Relaxed structures: ZrNI on HfSeS

In the stack, the two sheets are strained by up to about 3% to share a cell.

The stack (Hf7I14N14S7Se7Zr14), relaxed in r2SCAN+rVV10:
63
Lattice="9.8114 0 0 4.9057 8.4969 0 0 0 27.5148" pbc="T T F"
Se 2.102 0.404 7.01
Se 8.411 1.617 7.01
Se 4.906 2.832 7.011
Se 11.214 4.045 7.01
Se 7.707 5.26 7.01
Se 4.205 6.475 7.01
Se 10.512 7.689 7.01
Hf 0 -0.001 8.611
Hf 6.307 1.214 8.609
Hf 2.804 2.427 8.608
Hf 9.11 3.64 8.606
Hf 5.607 4.856 8.609
Hf 11.915 6.07 8.607
Hf 8.408 7.285 8.608
S 4.203 0.809 9.988
S 10.518 2.022 9.982
S 7.01 3.234 9.986
S 3.506 4.456 9.982
S 9.809 5.663 9.972
S 6.306 6.877 9.989
S 12.613 8.094 9.986
I 5.92 0.98 13.542
I 9.414 2.194 13.55
I 3.11 3.401 13.55
I 6.616 4.626 13.544
I 13.629 7.044 13.543
I 7.318 8.265 13.541
I 10.125 5.836 13.563
Zr 8.02 0.574 15.757
Zr 1.711 1.789 15.757
Zr 5.216 3.002 15.757
Zr 8.719 4.217 15.759
Zr 12.223 5.429 15.759
Zr 5.916 6.643 15.756
Zr 9.421 7.859 15.757
N 0.31 0.17 16.164
N 3.814 1.384 16.165
N 7.317 2.598 16.166
N 10.822 3.81 16.166
N 4.514 5.024 16.165
N 8.018 6.241 16.165
N 11.525 7.454 16.165
N 8.019 0.575 17.907
N 1.712 1.788 17.908
N 5.215 3.003 17.908
N 8.72 4.217 17.908
N 12.224 5.43 17.908
N 5.916 6.644 17.908
N 9.421 7.857 17.908
Zr 0.31 0.17 18.317
Zr 3.813 1.384 18.317
Zr 7.318 2.598 18.317
Zr 10.823 3.811 18.318
Zr 4.516 5.026 18.317
Zr 8.019 6.24 18.318
Zr 11.523 7.453 18.317
I 5.916 0.979 20.525
I 9.421 2.193 20.526
I 3.113 3.407 20.526
I 6.617 4.621 20.526
I 10.122 5.835 20.526
I 13.625 7.048 20.525
I 7.318 8.262 20.526
